Relaxed structures from a DFT study of N on O's site in Ta2O5 (C2/c)

They can include metastable forms and reference structures, such as a clean host or a free molecule. Learned potentials proposed many of the starting structures, and made any amorphous part.

A periodic cell (NO49Ta20, charge +3, atomic moments summing to 1.5 μB), relaxed in r2SCAN:
70
Lattice="6.4114 -7.3006 0.0282 -7.7548 -2.4335 5.341 -5.068 -7.3006 -5.3974" pbc="T T T"
Ta -0.789 -13.393 -4.153
O -5.426 -6.838 -4.111
Ta -3.722 -11.018 -4.004
Ta -3.69 -6.13 -3.952
O -1.797 -14.955 -3.391
O -1.74 -10.036 -3.441
O -4.274 -9.501 -2.866
O 2.071 -11.973 -2.733
O -0.762 -12.426 -2.577
O -7.181 -10.001 -2.596
O -0.765 -7.561 -2.542
O 3.143 -9.405 -2.065
O -3.22 -11.8 -2.044
O -3.263 -6.983 -2.046
Ta -1.425 -10.764 -1.733
Ta -7.803 -8.451 -1.537
O 0.35 -10.169 -1.43
O -6.042 -7.753 -1.428
Ta -1.455 -6.116 -1.392
Ta -4.225 -13.352 -1.269
O -6.005 -12.616 -1.328
Ta 2.174 -10.802 -1.308
Ta -4.292 -8.506 -1.311
O 0.307 -5.382 -1.304
Ta 2.042 -6.2 -1.18
O -2.367 -14.178 -0.688
O -8.837 -11.794 -0.719
O -2.43 -9.447 -0.665
O 3.938 -6.982 -0.671
O -2.663 -4.635 -0.647
O -4.977 -9.973 -0.203
O -4.895 -14.789 -0.087
O 1.406 -7.668 -0.128
O 1.44 -2.711 -0.139
N -5.915 -4.993 -0.031
O -7.847 -14.324 0.107
O -0.724 -12.002 0.052
O -7.81 -9.367 0.1
O -1.516 -2.245 0.058
O -1.424 -7.062 0.172
O -3.746 -12.406 0.622
O -10.343 -10.053 0.64
O -3.973 -7.585 0.63
O 2.433 -5.242 0.69
O -4.045 -2.867 0.658
Ta -8.445 -10.835 1.147
Ta -2.176 -3.682 1.242
O -6.712 -11.656 1.269
Ta -2.114 -8.53 1.278
Ta -8.567 -6.225 1.279
O -0.399 -4.42 1.297
Ta -4.949 -10.922 1.358
O -0.363 -9.28 1.399
O -6.746 -6.878 1.405
Ta 1.396 -8.582 1.508
Ta -4.976 -6.269 1.703
O -3.139 -10.055 2.016
O -9.544 -7.628 2.031
O -3.183 -5.235 2.014
O -5.639 -9.481 2.514
O 0.778 -7.034 2.568
O -5.64 -4.609 2.55
O -8.478 -5.07 2.716
O -2.134 -7.536 2.834
O -4.669 -6.998 3.413
O -4.606 -2.081 3.36
Ta -2.711 -10.901 3.922
Ta -2.68 -6.017 3.972
O -0.978 -10.194 4.082
Ta -5.614 -3.64 4.126

A periodic cell (NO49Ta20, atomic moments summing to 0.7 μB), relaxed in r2SCAN:
70
Lattice="6.4114 -7.3006 0.0282 -7.7548 -2.4335 5.341 -5.068 -7.3006 -5.3974" pbc="T T T"
Ta -0.777 -13.408 -4.118
O -5.411 -6.819 -4.065
Ta -3.652 -10.976 -3.971
Ta -3.642 -6.102 -3.979
O -1.794 -14.949 -3.384
O -1.795 -10.086 -3.387
O 2.119 -11.865 -2.894
O -4.304 -9.476 -2.846
O -0.777 -12.44 -2.553
O -7.194 -10.008 -2.588
O -0.783 -7.577 -2.556
O -3.29 -11.825 -2.021
O 3.153 -9.356 -2.011
O -3.296 -6.952 -2.036
Ta -7.863 -8.505 -1.463
Ta -1.439 -6.082 -1.45
O -6.077 -12.657 -1.365
Ta -1.467 -10.945 -1.437
O -6.086 -7.807 -1.386
Ta -4.307 -13.377 -1.289
Ta 2.095 -10.918 -1.306
O 0.318 -10.238 -1.33
Ta -4.306 -8.492 -1.288
O 0.326 -5.356 -1.35
Ta 2.104 -6.076 -1.244
O -2.461 -14.257 -0.707
O -8.872 -11.827 -0.727
O -2.458 -9.386 -0.706
O 3.948 -6.959 -0.667
O -2.518 -4.553 -0.708
O -4.964 -14.891 -0.195
O -4.965 -9.998 -0.171
N -4.911 -5.174 -0.212
O 1.429 -7.578 -0.15
O 1.437 -2.706 -0.14
O -7.855 -14.334 0.116
O -1.45 -11.9 0.135
O -7.865 -9.47 0.103
O -1.452 -7.034 0.125
O -1.446 -2.19 0.118
O -10.37 -10.088 0.633
O -3.947 -2.758 0.649
O -3.961 -12.516 0.66
O -3.949 -7.661 0.672
O 2.446 -5.22 0.702
Ta -8.537 -10.986 1.211
Ta -2.107 -8.543 1.25
Ta -8.549 -6.104 1.22
O -6.751 -11.669 1.318
O -0.334 -9.253 1.337
O -6.768 -6.815 1.292
O -0.357 -4.376 1.324
Ta -2.149 -3.681 1.252
Ta -4.973 -10.96 1.4
Ta 1.439 -8.541 1.425
Ta -4.989 -6.149 1.437
O -3.125 -10.077 1.976
O -9.545 -7.654 1.953
O -3.134 -5.222 2.004
O -5.642 -9.453 2.512
O 0.767 -7.029 2.533
O -5.658 -4.621 2.521
O -2.11 -7.569 2.815
O -8.526 -5.138 2.785
O -4.632 -2.095 3.342
O -4.616 -6.971 3.387
Ta -2.79 -10.938 3.937
Ta -2.781 -6.074 3.94
O -1.008 -10.224 4.016
Ta -5.652 -3.634 4.082

A periodic cell (NO49Ta20, charge +2, atomic moments summing to 0.7 μB), relaxed in r2SCAN:
70
Lattice="6.4114 -7.3006 0.0282 -7.7548 -2.4335 5.341 -5.068 -7.3006 -5.3974" pbc="T T T"
Ta -0.789 -13.414 -4.163
O -5.419 -6.843 -4.109
Ta -3.691 -11.007 -3.985
Ta -3.681 -6.135 -3.944
O -1.794 -14.959 -3.388
O -1.737 -10.06 -3.397
O -4.279 -9.504 -2.845
O 2.062 -11.982 -2.74
O -0.766 -12.439 -2.598
O -7.18 -10.002 -2.591
O -0.768 -7.551 -2.551
O -3.231 -11.813 -2.025
O 3.125 -9.421 -2.037
O -3.269 -6.99 -2.038
Ta -1.412 -10.83 -1.645
O 0.333 -10.115 -1.471
Ta -7.83 -8.473 -1.508
O -6.054 -7.774 -1.411
Ta -1.462 -6.111 -1.399
Ta -4.267 -13.344 -1.264
O -6.047 -12.642 -1.35
Ta 2.094 -10.871 -1.27
Ta -4.305 -8.521 -1.287
O 0.297 -5.363 -1.313
Ta 2.062 -6.108 -1.228
O -2.373 -14.183 -0.688
O -8.854 -11.8 -0.71
O -2.434 -9.468 -0.651
O 3.933 -6.98 -0.681
O -2.668 -4.644 -0.636
O -4.976 -9.982 -0.168
O -4.902 -14.795 -0.082
O 1.417 -7.598 -0.119
O 1.442 -2.695 -0.115
O -0.605 -12.003 -0.012
N -5.718 -4.936 -0.026
O -7.854 -14.336 0.096
O -7.828 -9.403 0.105
O -1.491 -2.25 0.064
O -1.421 -7.067 0.159
O -3.751 -12.408 0.617
O -3.959 -7.584 0.622
O -10.349 -10.061 0.656
O 2.442 -5.229 0.69
O -4.011 -2.823 0.668
Ta -8.467 -10.89 1.174
Ta -2.158 -3.677 1.246
O -6.718 -11.674 1.266
Ta -2.104 -8.54 1.275
Ta -8.536 -6.215 1.256
O -0.379 -4.409 1.313
Ta -4.957 -10.948 1.4
O -0.349 -9.271 1.387
O -6.742 -6.887 1.396
Ta 1.416 -8.545 1.468
Ta -4.984 -6.183 1.553
O -3.146 -10.053 2.011
O -9.537 -7.615 2.022
O -3.182 -5.222 1.996
O -5.656 -9.487 2.521
O 0.779 -7.036 2.581
O -5.646 -4.612 2.578
O -8.476 -5.061 2.697
O -2.133 -7.543 2.823
O -4.673 -6.968 3.385
O -4.612 -2.074 3.372
Ta -2.754 -10.924 3.914
Ta -2.749 -6.039 3.954
O -1.007 -10.205 4.069
Ta -5.636 -3.619 4.122

A periodic cell (NO49Ta20, charge +5), relaxed in r2SCAN:
70
Lattice="6.4114 -7.3006 0.0282 -7.7548 -2.4335 5.341 -5.068 -7.3006 -5.3974" pbc="T T T"
Ta -0.713 -13.449 -4.126
Ta -3.481 -6.282 -4.071
Ta -3.667 -10.96 -3.969
O -5.331 -6.734 -3.983
O -1.823 -10.108 -3.463
O -1.816 -14.937 -3.323
O -4.343 -9.444 -2.948
O -0.787 -12.429 -2.594
O -7.195 -9.964 -2.598
O -0.754 -7.653 -2.625
O -3.314 -11.805 -2.056
O 3.29 -9.544 -2.124
O -3.271 -6.954 -2.119
Ta -1.381 -6.227 -1.604
Ta -1.512 -10.999 -1.499
O 0.173 -10.072 -1.467
O 0.343 -5.376 -1.452
Ta -7.778 -8.482 -1.413
O -6.046 -7.745 -1.378
O -4.8 -4.951 -1.37
O -6.042 -12.586 -1.284
Ta -4.293 -8.518 -1.345
Ta -4.288 -13.347 -1.205
Ta 1.723 -9.137 -1.161
Ta 2.106 -5.985 -1.126
O -8.852 -11.875 -0.757
O -2.464 -14.279 -0.679
O -2.515 -9.406 -0.721
O 3.912 -7.058 -0.637
O -2.789 -4.769 -0.548
N -4.11 -5.087 -0.401
O 1.439 -2.836 -0.257
O -5.026 -9.941 -0.181
O -4.991 -14.813 -0.102
O 1.313 -7.587 -0.057
O -1.41 -7.064 0.047
O -1.474 -2.274 0.026
O -7.901 -14.395 0.051
O -1.399 -11.91 0.101
O -7.826 -9.525 0.12
O -10.352 -10.167 0.533
O 2.333 -9.86 0.535
O -3.875 -12.458 0.628
O -3.948 -7.574 0.556
O 2.406 -5.278 0.676
Ta -8.412 -11.129 1.102
Ta -2.066 -8.526 1.157
O -6.653 -6.775 1.19
Ta -8.448 -6.085 1.194
Ta -4.857 -10.951 1.326
O -0.386 -4.385 1.324
Ta -2.102 -3.636 1.259
O -6.657 -11.758 1.367
O -0.335 -9.245 1.385
Ta -4.887 -6.179 1.525
Ta 1.39 -8.49 1.781
O -3.177 -10.021 1.99
O -9.642 -7.59 1.987
O -3.132 -5.188 2.044
O -5.623 -4.539 2.33
O 0.671 -6.924 2.549
O -2.115 -7.547 2.748
O -8.395 -5.095 2.736
O -5.758 -9.876 2.894
O -4.66 -7.02 3.253
O -4.632 -2.123 3.396
Ta -2.681 -10.932 3.885
Ta -2.647 -6.097 3.902
Ta -5.645 -3.801 4.032
O -0.942 -10.22 4.073

A periodic cell (NO49Ta20, charge +4, atomic moments summing to 0.8 μB), relaxed in r2SCAN:
70
Lattice="6.4114 -7.3006 0.0282 -7.7548 -2.4335 5.341 -5.068 -7.3006 -5.3974" pbc="T T T"
Ta -0.704 -13.446 -4.125
Ta -3.459 -6.28 -4.06
Ta -3.68 -11.003 -4.008
O -5.322 -6.718 -3.995
O -1.86 -10.127 -3.501
O -1.796 -14.92 -3.306
O -4.341 -9.478 -2.936
O -0.857 -7.552 -2.697
O -0.73 -12.396 -2.6
O -7.181 -9.977 -2.578
O -3.301 -11.818 -2.066
O 3.3 -9.546 -2.131
O -3.323 -6.915 -2.097
O 0 -9.785 -1.604
Ta -1.51 -10.983 -1.525
Ta -1.407 -6.164 -1.533
Ta -7.771 -8.496 -1.406
Ta -4.282 -8.523 -1.359
O -6.044 -7.748 -1.368
O 0.358 -5.429 -1.416
O -6.053 -12.61 -1.309
Ta -4.293 -13.34 -1.192
Ta 2.14 -6.07 -1.18
Ta 1.749 -9.428 -1.079
O 1.569 -11.585 -1.049
O -8.859 -11.878 -0.758
O -2.463 -14.276 -0.682
O -2.55 -9.425 -0.723
O 3.955 -7.044 -0.649
O -2.726 -4.798 -0.528
N -4.12 -5.072 -0.378
O 1.428 -2.837 -0.265
O -5.046 -9.932 -0.167
O -4.986 -14.819 -0.106
O 1.416 -7.746 -0.088
O -7.922 -14.392 0.044
O -1.37 -7.142 0.029
O -1.457 -2.259 0.037
O -1.389 -11.881 0.089
O -7.836 -9.543 0.114
O -10.365 -10.175 0.53
O -3.874 -12.451 0.617
O -3.913 -7.636 0.594
O 2.388 -5.322 0.657
O -4 -2.621 0.67
Ta -8.432 -11.126 1.151
Ta -2.066 -8.57 1.172
O -6.654 -6.766 1.154
Ta -8.449 -6.072 1.176
O -6.668 -11.792 1.288
Ta -4.904 -10.952 1.332
O -0.402 -4.391 1.293
Ta -2.135 -3.628 1.261
O -0.307 -9.273 1.388
Ta -4.872 -6.189 1.441
Ta 1.392 -8.465 1.784
O -3.168 -10.05 1.989
O -9.657 -7.553 1.982
O -3.124 -5.214 2.047
O -5.602 -4.578 2.339
O 0.677 -6.905 2.541
O -2.101 -7.569 2.748
O -8.382 -5.112 2.737
O -5.778 -9.922 2.861
O -4.673 -7.067 3.212
O -4.628 -2.118 3.405
Ta -2.667 -10.942 3.882
Ta -2.672 -6.103 3.889
Ta -5.622 -3.809 4.018
O -0.931 -10.231 4.054

A periodic cell (NO49Ta20, charge -1), relaxed in r2SCAN:
70
Lattice="6.4114 -7.3006 0.0282 -7.7548 -2.4335 5.341 -5.068 -7.3006 -5.3974" pbc="T T T"
Ta -0.78 -13.405 -4.133
O -5.413 -6.805 -4.084
Ta -3.638 -10.968 -3.951
Ta -3.632 -6.136 -3.901
O -1.786 -14.947 -3.382
O -1.787 -10.077 -3.385
O 2.103 -11.867 -2.836
O -4.316 -9.494 -2.847
O -0.764 -12.432 -2.566
O -7.184 -10.001 -2.593
O -0.723 -7.576 -2.559
O -3.272 -11.836 -2.02
O 3.14 -9.388 -1.971
N -3.268 -6.943 -2.035
Ta -7.84 -8.496 -1.466
O -6.074 -12.662 -1.375
Ta -1.453 -10.943 -1.438
O -6.079 -7.793 -1.376
Ta -1.516 -6.104 -1.442
O 0.33 -5.36 -1.384
Ta 2.107 -10.916 -1.26
O 0.328 -10.225 -1.344
Ta -4.271 -8.449 -1.311
Ta 2.071 -6.044 -1.255
Ta -4.308 -13.398 -1.249
O -2.428 -14.247 -0.705
O -8.862 -11.826 -0.738
O -2.459 -9.399 -0.689
O 3.961 -6.955 -0.668
O -2.459 -4.505 -0.694
O -4.969 -10.003 -0.154
O -4.957 -5.131 -0.167
O -4.927 -14.867 -0.149
O 1.445 -7.568 -0.134
O 1.45 -2.709 -0.133
O -7.857 -14.325 0.105
O -1.426 -11.895 0.132
O -7.851 -9.472 0.099
O -1.436 -2.159 0.14
O -1.427 -7.026 0.161
O -10.356 -10.09 0.625
O -3.935 -12.503 0.667
O -3.959 -7.656 0.685
O 2.453 -5.218 0.688
O -3.956 -2.776 0.67
Ta -8.512 -10.973 1.223
Ta -2.114 -8.536 1.246
Ta -8.52 -6.102 1.229
Ta -2.112 -3.673 1.237
O -6.74 -11.689 1.304
O -0.336 -9.25 1.341
O -6.737 -6.807 1.302
O -0.34 -4.388 1.327
Ta -4.969 -10.952 1.393
Ta 1.435 -8.533 1.436
Ta -4.967 -6.1 1.402
O -9.523 -7.623 1.941
O -3.12 -10.081 1.995
O -3.124 -5.214 1.985
O -5.634 -9.476 2.531
O -5.636 -4.606 2.528
O 0.773 -7.039 2.554
O -2.111 -7.574 2.82
O -8.512 -5.123 2.789
O -4.624 -6.955 3.348
O -4.625 -2.092 3.346
Ta -2.787 -10.924 3.939
Ta -2.783 -6.068 3.93
O -1.002 -10.227 4.028
Ta -5.638 -3.628 4.096

A periodic cell (NO49Ta20, charge +1), relaxed in r2SCAN:
70
Lattice="6.4114 -7.3006 0.0282 -7.7548 -2.4335 5.341 -5.068 -7.3006 -5.3974" pbc="T T T"
Ta -0.732 -13.426 -4.126
Ta -3.63 -10.993 -4.018
O -5.366 -6.813 -4.044
Ta -3.596 -6.077 -3.982
O -1.759 -14.952 -3.368
O -1.79 -10.124 -3.424
O -4.308 -9.527 -2.862
O 2.151 -12.006 -2.721
O -0.738 -12.455 -2.556
O -7.155 -10.001 -2.514
O -1.484 -7.663 -2.497
N -2.871 -7.214 -2.206
O -3.267 -11.827 -2.043
O 3.126 -9.409 -1.999
Ta -1.446 -10.973 -1.463
O -6.069 -12.644 -1.367
O 0.321 -10.203 -1.375
Ta -7.828 -8.477 -1.426
O -6.028 -7.787 -1.369
O 0.384 -5.414 -1.445
Ta -4.291 -13.347 -1.285
Ta -4.287 -8.582 -1.289
Ta 2.16 -6.083 -1.255
Ta -1.443 -5.936 -1.323
Ta 2.066 -10.909 -1.214
O -2.435 -14.233 -0.708
O -8.853 -11.819 -0.699
O -2.442 -9.424 -0.673
O 3.981 -6.963 -0.67
O -2.47 -4.483 -0.652
O -4.933 -14.858 -0.192
O -4.949 -10.058 -0.193
O 1.469 -7.586 -0.153
O -4.967 -5.127 -0.155
O 1.453 -2.704 -0.175
O -7.838 -14.337 0.104
O -1.437 -11.891 0.128
O -7.871 -9.41 0.179
O -1.389 -7.005 0.174
O -1.448 -2.151 0.155
O -10.391 -10.077 0.538
O -3.918 -7.64 0.621
O -3.957 -12.518 0.674
O 2.473 -5.231 0.683
O -3.949 -2.784 0.673
Ta -8.61 -11.029 1.084
Ta -2.086 -8.564 1.215
Ta -8.5 -6.106 1.221
O -0.311 -9.249 1.339
O -6.727 -6.818 1.292
O -0.348 -4.388 1.286
Ta -2.113 -3.636 1.307
O -6.821 -11.558 1.422
Ta -4.965 -10.978 1.415
Ta 1.457 -8.51 1.445
Ta -4.959 -6.121 1.401
O -3.135 -10.087 1.976
O -9.505 -7.62 1.958
O -3.113 -5.204 2.003
O -5.595 -9.456 2.501
O 0.78 -7.021 2.542
O -5.625 -4.614 2.501
O -2.089 -7.597 2.814
O -8.504 -5.145 2.799
O -4.602 -6.954 3.34
O -4.596 -2.089 3.349
Ta -2.792 -10.963 3.929
Ta -2.744 -6.128 3.896
O -1.032 -10.201 3.98
Ta -5.691 -3.603 4.04

A periodic cell (NO49Ta20, charge +3), relaxed in r2SCAN:
70
Lattice="6.4114 -7.3006 0.0282 -7.7548 -2.4335 5.341 -5.068 -7.3006 -5.3974" pbc="T T T"
Ta -0.739 -13.43 -4.111
Ta -3.63 -6.02 -4.123
Ta -3.63 -10.977 -4.022
O -5.36 -6.799 -4.039
O -1.767 -14.952 -3.351
O -1.788 -10.129 -3.41
O -4.238 -9.435 -2.87
O 2.276 -12.063 -2.667
O -0.727 -12.47 -2.528
O -1.198 -7.717 -2.463
O -7.167 -10.005 -2.438
O -3.269 -11.807 -2.046
O 3.103 -9.413 -1.993
N -2.352 -7.3 -1.704
Ta -1.332 -5.476 -1.605
Ta -1.418 -10.93 -1.535
O -6.09 -12.609 -1.388
O 0.334 -10.192 -1.39
Ta -7.838 -8.456 -1.43
Ta -4.31 -13.286 -1.336
O -6.041 -7.801 -1.339
O 0.484 -5.302 -1.312
Ta 2.049 -10.942 -1.163
Ta -4.357 -8.719 -1.183
Ta 2.225 -6.13 -1.232
O -2.487 -14.22 -0.69
O -8.882 -11.819 -0.686
O 3.995 -7.003 -0.669
O -2.501 -9.533 -0.628
O -2.432 -4.371 -0.599
O -1.716 -7.059 -0.42
O -5.07 -14.834 -0.276
O -5.039 -10.137 -0.184
O 1.467 -7.582 -0.153
O 1.438 -2.694 -0.173
O -4.948 -5.159 -0.147
O -7.832 -14.368 0.075
O -1.379 -11.837 0.141
O -7.886 -9.417 0.181
O -1.438 -2.12 0.239
O -10.421 -10.054 0.613
O -3.951 -7.695 0.624
O -3.974 -12.526 0.672
O 2.499 -5.218 0.691
O -3.968 -2.78 0.687
Ta -8.599 -10.985 1.1
Ta -8.471 -5.982 1.1
Ta -2.188 -8.658 1.237
O -0.358 -9.154 1.262
O -6.755 -6.818 1.277
O -0.355 -4.366 1.341
O -6.831 -11.659 1.392
Ta 1.431 -8.505 1.449
Ta -4.98 -6.144 1.432
Ta -2.122 -3.622 1.377
Ta -5.043 -11.051 1.489
O -9.488 -7.687 1.849
O -3.106 -10.143 2.01
O -3.146 -5.186 2
O -5.613 -9.463 2.487
O 0.77 -6.993 2.522
O -5.663 -4.619 2.488
O -2.087 -7.511 2.694
O -8.6 -5.361 2.887
O -4.585 -6.974 3.322
O -4.631 -2.079 3.356
Ta -2.757 -6.106 3.904
Ta -2.779 -11.043 3.973
O -1.04 -10.258 3.951
Ta -5.677 -3.625 4.033

A periodic cell (NO49Ta20, charge +3, atomic moments summing to 1.5 μB), relaxed in r2SCAN:
70
Lattice="6.4114 -7.3006 0.0282 -7.7548 -2.4335 5.341 -5.068 -7.3006 -5.3974" pbc="T T T"
Ta -0.732 -13.399 -4.11
Ta -3.61 -6.027 -4.079
Ta -3.628 -10.942 -4.006
O -5.354 -6.784 -4.042
O -1.765 -14.931 -3.353
O -1.768 -10.074 -3.389
O -4.27 -9.442 -2.848
O 2.231 -12.026 -2.694
O -0.73 -12.442 -2.53
O -7.164 -9.986 -2.462
O -1.539 -7.71 -2.446
N -2.753 -7.38 -2.207
O -3.265 -11.796 -2.041
O 3.109 -9.395 -1.971
Ta -1.43 -10.965 -1.463
O -6.071 -12.622 -1.394
O 0.324 -10.188 -1.362
Ta -7.874 -8.458 -1.418
Ta -4.291 -13.287 -1.309
O -6.077 -7.784 -1.331
Ta -1.315 -5.741 -1.322
O 0.451 -5.252 -1.299
Ta 2.049 -10.932 -1.176
Ta 2.214 -6.086 -1.231
Ta -4.449 -8.758 -1.13
O -8.828 -11.829 -0.768
O -2.492 -14.234 -0.662
O -2.507 -9.463 -0.661
O 3.971 -6.944 -0.664
O -2.418 -4.417 -0.626
O -5.024 -14.828 -0.232
O -5.1 -10.196 -0.194
O 1.454 -7.552 -0.15
O -4.954 -5.139 -0.155
O 1.474 -2.656 -0.168
O -1.451 -6.999 0.049
O -7.833 -14.332 0.092
O -1.44 -11.888 0.149
O -7.887 -9.408 0.201
O -1.449 -2.104 0.191
O -10.378 -10.05 0.548
O -3.961 -7.667 0.57
O -3.985 -12.537 0.705
O 2.491 -5.184 0.703
O -3.951 -2.769 0.679
Ta -8.576 -11.089 0.934
Ta -2.084 -8.566 1.162
Ta -8.5 -6.068 1.208
O -0.317 -9.228 1.3
O -6.745 -6.809 1.313
O -0.344 -4.325 1.324
O -6.833 -11.605 1.439
Ta 1.451 -8.486 1.445
Ta -4.973 -6.119 1.425
Ta -2.122 -3.6 1.353
Ta -4.982 -11.024 1.529
O -3.172 -10.071 1.965
O -9.47 -7.705 2.042
O -3.112 -5.199 1.987
O -5.661 -9.443 2.513
O 0.776 -7.003 2.549
O -5.648 -4.599 2.48
O -2.065 -7.602 2.766
O -8.544 -5.163 2.825
O -4.581 -6.959 3.31
O -4.618 -2.073 3.35
Ta -2.706 -6.173 3.852
Ta -2.79 -10.962 3.952
O -1.048 -10.17 3.957
Ta -5.726 -3.583 4.014

A periodic cell (NO49Ta20, atomic moments summing to 0.7 μB), relaxed in r2SCAN:
70
Lattice="6.4114 -7.3006 0.0282 -7.7548 -2.4335 5.341 -5.068 -7.3006 -5.3974" pbc="T T T"
Ta -0.768 -13.411 -4.128
O -5.406 -6.812 -4.094
Ta -3.622 -10.98 -3.976
Ta -3.633 -6.106 -3.984
O -1.785 -14.952 -3.386
O -1.79 -10.084 -3.398
O 2.119 -11.955 -2.781
O -4.296 -9.484 -2.848
O -0.763 -12.436 -2.563
O -7.177 -9.999 -2.577
O -0.832 -7.573 -2.549
O -3.271 -11.82 -2.027
O 3.136 -9.41 -1.984
N -3.25 -6.966 -2.024
Ta -7.865 -8.498 -1.459
O -6.076 -12.649 -1.38
Ta -1.446 -10.944 -1.44
O 0.336 -10.226 -1.355
O -6.084 -7.789 -1.371
Ta -1.426 -6.051 -1.407
O 0.374 -5.344 -1.375
Ta -4.303 -13.361 -1.283
Ta -4.344 -8.555 -1.262
Ta 2.118 -6.066 -1.259
Ta 2.1 -10.929 -1.236
O -2.447 -14.247 -0.71
O -8.866 -11.82 -0.724
O -2.463 -9.395 -0.695
O 3.965 -6.961 -0.673
O -2.455 -4.53 -0.692
O -4.956 -14.847 -0.186
O -4.963 -5.141 -0.159
O -4.989 -10.049 -0.15
O 1.449 -7.577 -0.144
O 1.445 -2.706 -0.142
O -7.857 -14.329 0.103
O -1.438 -11.896 0.126
O -7.858 -9.467 0.11
O -1.446 -2.173 0.131
O -1.41 -7.022 0.162
O -10.369 -10.082 0.632
O -3.946 -12.517 0.665
O -3.958 -7.661 0.665
O 2.46 -5.223 0.689
O -3.957 -2.788 0.667
Ta -8.523 -10.981 1.216
Ta -2.109 -8.541 1.239
Ta -8.52 -6.111 1.225
O -6.755 -11.688 1.335
O -0.334 -9.25 1.341
O -6.739 -6.814 1.302
O -0.334 -4.378 1.335
Ta -2.109 -3.669 1.259
Ta -4.97 -10.992 1.428
Ta 1.437 -8.53 1.43
Ta -4.971 -6.114 1.409
O -9.525 -7.626 1.939
O -3.131 -10.084 1.991
O -3.128 -5.212 1.987
O -5.641 -9.483 2.522
O 0.774 -7.032 2.542
O -5.639 -4.607 2.521
O -2.113 -7.571 2.812
O -8.51 -5.127 2.785
O -4.615 -6.958 3.345
O -4.622 -2.09 3.349
Ta -2.771 -10.935 3.933
Ta -2.777 -6.073 3.928
O -1 -10.224 4.028
Ta -5.639 -3.636 4.085

A periodic cell (NO49Ta20, charge +2, atomic moments summing to 0.8 μB), relaxed in r2SCAN:
70
Lattice="6.4114 -7.3006 0.0282 -7.7548 -2.4335 5.341 -5.068 -7.3006 -5.3974" pbc="T T T"
Ta -0.717 -13.428 -4.123
Ta -3.581 -6.033 -4.051
Ta -3.636 -10.988 -4.03
O -5.342 -6.795 -4.026
O -1.758 -14.947 -3.362
O -1.789 -10.105 -3.405
O -4.314 -9.513 -2.875
O 2.186 -12.006 -2.719
O -0.734 -12.451 -2.552
O -7.165 -10.004 -2.487
O -1.482 -7.642 -2.47
O -3.272 -11.816 -2.051
N -2.745 -7.265 -2.119
O 3.122 -9.402 -1.992
Ta -1.43 -10.976 -1.47
O -6.066 -12.639 -1.383
O 0.32 -10.193 -1.366
Ta -7.852 -8.48 -1.417
O -6.048 -7.801 -1.357
O 0.43 -5.347 -1.414
Ta -4.281 -13.311 -1.304
Ta 2.183 -6.082 -1.254
Ta -1.383 -5.848 -1.301
Ta 2.061 -10.921 -1.203
Ta -4.362 -8.69 -1.235
O -2.473 -14.244 -0.688
O -8.839 -11.829 -0.723
O -2.464 -9.441 -0.675
O 3.986 -6.958 -0.668
O -2.458 -4.444 -0.641
O -5.005 -14.855 -0.223
O -5.008 -10.124 -0.199
O 1.469 -7.574 -0.155
O -4.965 -5.131 -0.162
O 1.466 -2.688 -0.18
O -7.834 -14.341 0.094
O -1.452 -11.899 0.128
O -1.396 -6.998 0.142
O -7.88 -9.417 0.195
O -1.445 -2.129 0.173
O -10.385 -10.069 0.557
O -3.926 -7.648 0.578
O -3.976 -12.537 0.685
O 2.484 -5.217 0.684
O -3.95 -2.775 0.677
Ta -8.601 -11.074 1.013
Ta -2.082 -8.582 1.191
Ta -8.497 -6.096 1.219
O -0.31 -9.244 1.32
O -6.731 -6.814 1.289
O -0.354 -4.374 1.275
Ta -2.122 -3.618 1.324
O -6.829 -11.592 1.427
Ta 1.458 -8.498 1.441
Ta -4.958 -6.127 1.401
Ta -4.977 -11.008 1.465
O -3.147 -10.088 1.964
O -9.505 -7.649 1.986
O -3.112 -5.205 1.991
O -5.616 -9.459 2.498
O 0.779 -7.017 2.547
O -5.632 -4.609 2.487
O -2.076 -7.607 2.79
O -8.518 -5.156 2.81
O -4.586 -6.96 3.317
O -4.606 -2.085 3.354
Ta -2.79 -10.965 3.94
Ta -2.722 -6.159 3.87
O -1.036 -10.193 3.968
Ta -5.705 -3.599 4.021

A periodic cell (NO49Ta20, charge +5), relaxed in r2SCAN:
70
Lattice="6.4114 -7.3006 0.0282 -7.7548 -2.4335 5.341 -5.068 -7.3006 -5.3974" pbc="T T T"
Ta -0.733 -13.401 -4.057
Ta -3.607 -6.026 -4.122
Ta -3.658 -10.974 -4
O -5.345 -6.769 -4.033
O -1.787 -10.07 -3.388
O -1.757 -14.95 -3.326
O -4.276 -9.483 -2.812
O -4.046 -4.775 -2.661
O -0.689 -12.45 -2.464
O -0.997 -7.683 -2.52
O -7.163 -10.024 -2.387
O -3.255 -11.79 -2.018
N -2.128 -7.488 -1.991
O 3.111 -9.443 -1.932
Ta -1.155 -4.829 -1.751
Ta -1.393 -10.875 -1.596
Ta -7.835 -8.467 -1.461
Ta -4.355 -13.262 -1.353
O -6.123 -12.608 -1.429
O 0.35 -10.161 -1.383
O -6.054 -7.801 -1.283
Ta 2.202 -6.161 -1.178
O 0.548 -5.22 -1.207
Ta 2.024 -11.014 -1.096
Ta -4.444 -8.826 -1.102
O -2.073 -6.627 -1.038
O -8.882 -11.864 -0.789
O -2.452 -14.172 -0.709
O -2.46 -9.386 -0.651
O 4.007 -6.985 -0.618
O -2.455 -4.297 -0.521
O -5.038 -14.823 -0.27
O -5.07 -10.229 -0.127
O 1.465 -7.6 -0.136
O -4.969 -5.225 -0.141
O 1.44 -2.676 -0.149
O -7.835 -14.355 0.117
O -1.38 -11.692 0.168
O -7.874 -9.427 0.176
O -1.432 -2.124 0.307
O -10.39 -10.07 0.605
O -3.885 -7.743 0.644
O -3.977 -12.545 0.694
O 2.514 -5.213 0.734
O -3.997 -2.804 0.741
Ta -8.574 -11.054 0.899
Ta -8.462 -5.916 0.917
O -0.38 -9.158 1.249
Ta -2.243 -8.814 1.319
O -6.793 -6.793 1.305
O -0.368 -4.373 1.34
O -6.86 -11.751 1.39
Ta -2.149 -3.668 1.435
Ta 1.4 -8.527 1.479
Ta -4.987 -6.191 1.464
Ta -5.102 -11.135 1.59
O -9.411 -7.706 1.82
O -3.149 -5.249 1.998
O -3.125 -10.277 2.058
O -5.62 -9.508 2.527
O 0.767 -6.987 2.526
O -5.667 -4.649 2.48
O -2.082 -7.622 2.739
O -8.613 -5.455 2.921
O -4.584 -7.021 3.323
O -4.661 -2.08 3.367
O -1.089 -10.288 3.915
Ta -2.75 -6.212 3.877
Ta -5.729 -3.634 4.01
Ta -2.85 -11.002 4.084
